Relaxed structures: Im-3m W(111) on Pnma Sb2Se3(100)

5 cells of W(111) on 2 of Sb2Se3(100), with [1-21] along [010]; the film is strained by +4.2% and +3.2% in the plane and −2.2% along its normal. The learned potential PET-MAD placed the film on the substrate, for up to three pairs of terminations. DFT then relaxed up to 6 Å on each side of the interface, with the rest of the substrate held and the rest of the film rigid, and the same atoms of each slab alone.

The interface (Sb32Se48W65), relaxed in r2SCAN+rVV10:
145
Lattice="-7.983 0 0 -3.9915 -11.6356 0 0 0 50.4" pbc="T T F"
Se -10.981 -9.415 7.471
Se -6.989 -9.415 7.471
Sb -8.989 -11.11 8.343
Sb -4.997 -11.11 8.343
Se -8.986 -6.355 8.289
Se -4.995 -6.355 8.289
Sb -6.991 -7.593 9.533
Sb -3 -7.593 9.533
Se -6.986 -1.552 9.467
Se -2.994 -1.552 9.467
Sb -8.986 -3.757 10.45
Sb -4.995 -3.757 10.45
Se -8.983 -10.143 10.722
Se -4.991 -10.143 10.722
Se -6.989 -5.22 11.553
Se -2.998 -5.22 11.553
Sb -6.99 -0.424 11.796
Sb -2.999 -0.424 11.796
Se -4.989 -2.251 12.621
Se -0.998 -2.251 12.621
Se -6.985 -8.068 13.575
Se -2.994 -8.068 13.575
Sb -8.981 -6.258 14.355
Sb -4.989 -6.258 14.355
Se -8.981 -11.002 14.567
Se -4.989 -11.002 14.567
Se -6.985 -4.331 15.456
Se -2.994 -4.331 15.456
Sb -10.977 -9.64 15.737
Sb -6.985 -9.64 15.737
Sb -4.989 -1.996 16.456
Sb -0.998 -1.996 16.456
Se -8.981 -7.304 16.736
Se -4.989 -7.304 16.736
Se -6.985 -0.633 17.626
Se -2.994 -0.633 17.626
Sb -6.985 -5.378 17.838
Sb -2.994 -5.378 17.838
Se -8.981 -3.567 18.617
Se -4.989 -3.567 18.617
Se -10.977 -9.385 19.572
Se -6.985 -9.385 19.572
Sb -8.981 -11.196 20.351
Sb -4.989 -11.196 20.351
Se -8.981 -6.451 20.563
Se -4.989 -6.451 20.563
Se -6.985 -1.487 21.453
Se -2.994 -1.487 21.453
Sb -6.985 -7.814 21.733
Sb -2.994 -7.814 21.733
Sb -8.981 -3.822 22.452
Sb -4.989 -3.822 22.452
Se -8.981 -10.149 22.733
Se -4.989 -10.149 22.733
Se -6.985 -5.184 23.622
Se -2.994 -5.184 23.622
Sb -6.985 -0.44 23.835
Sb -2.994 -0.44 23.835
Se -4.989 -2.251 24.614
Se -0.998 -2.251 24.614
Se -6.971 -8.321 25.596
Se -3.24 -7.908 25.643
Sb -5.201 -6.264 26.496
Sb -9.485 -5.942 26.494
Se -9.278 -10.894 26.562
Se -4.985 -11.194 26.937
Se -6.849 -2.941 27.439
Se -3.243 -4.551 27.669
Sb -11.171 -9.365 27.918
Sb -7.238 -9.211 27.968
Sb -5.358 -1.093 28.434
Se -9.096 -7.348 28.684
Se -5.244 -7.471 28.794
Sb -8.232 -1.241 28.798
Se -8.484 -4.592 31.129
Se -5.567 -3.061 31.146
Sb -11.322 -10.244 31.512
Sb -7.496 -8.119 31.547
Se -3.871 -6.217 31.674
Se -2.614 -0.891 31.651
W -6.203 -5.404 32.545
W -10.135 -7.846 32.647
W -6.097 -0.933 32.65
W -6.086 -10.215 32.669
W -2.005 -3.188 32.659
W -8.836 -10.152 33.386
W -4.885 -7.904 33.366
W -8.746 -5.523 33.441
W -0.659 -0.884 33.417
W -4.772 -3.185 33.482
W -3.434 -5.462 34.22
W -3.487 -0.849 34.235
W -7.452 -7.831 34.349
W -7.442 -3.17 34.327
W -11.451 -10.14 34.352
W -6.111 -5.514 35.127
W -6.134 -10.177 35.182
W -10.126 -7.825 35.168
W -2.109 -3.188 35.171
W -6.089 -0.864 35.18
W -4.794 -7.824 36.038
W -8.782 -10.171 36.05
W -8.773 -5.52 36.1
W -4.76 -3.196 36.107
W -0.787 -0.851 36.065
W -3.454 -5.521 36.936
W -7.439 -3.183 36.936
W -3.443 -0.852 36.934
W -11.443 -10.159 36.954
W -7.448 -7.846 36.959
W -6.112 -10.165 37.848
W -10.104 -7.837 37.848
W -6.112 -5.51 37.848
W -2.121 -3.183 37.848
W -6.112 -0.856 37.848
W -8.77 -10.166 38.762
W -4.779 -7.839 38.762
W -8.77 -5.512 38.762
W -4.779 -3.185 38.762
W -0.787 -0.858 38.762
W -11.43 -10.168 39.642
W -7.438 -7.841 39.642
W -3.447 -5.513 39.642
W -7.438 -3.186 39.642
W -3.447 -0.859 39.642
W -6.107 -10.169 40.531
W -10.099 -7.842 40.531
W -6.107 -5.514 40.531
W -2.116 -3.187 40.531
W -6.107 -0.86 40.531
W -8.766 -10.172 41.505
W -4.775 -7.845 41.505
W -8.766 -5.518 41.505
W -4.775 -3.191 41.505
W -0.783 -0.863 41.505
W -11.424 -10.174 42.242
W -7.432 -7.847 42.242
W -3.441 -5.52 42.242
W -7.433 -3.193 42.242
W -3.441 -0.866 42.242
W -6.108 -10.172 42.957
W -10.1 -7.845 42.957
W -6.108 -5.518 42.957
W -2.116 -3.191 42.957
W -6.108 -0.864 42.957
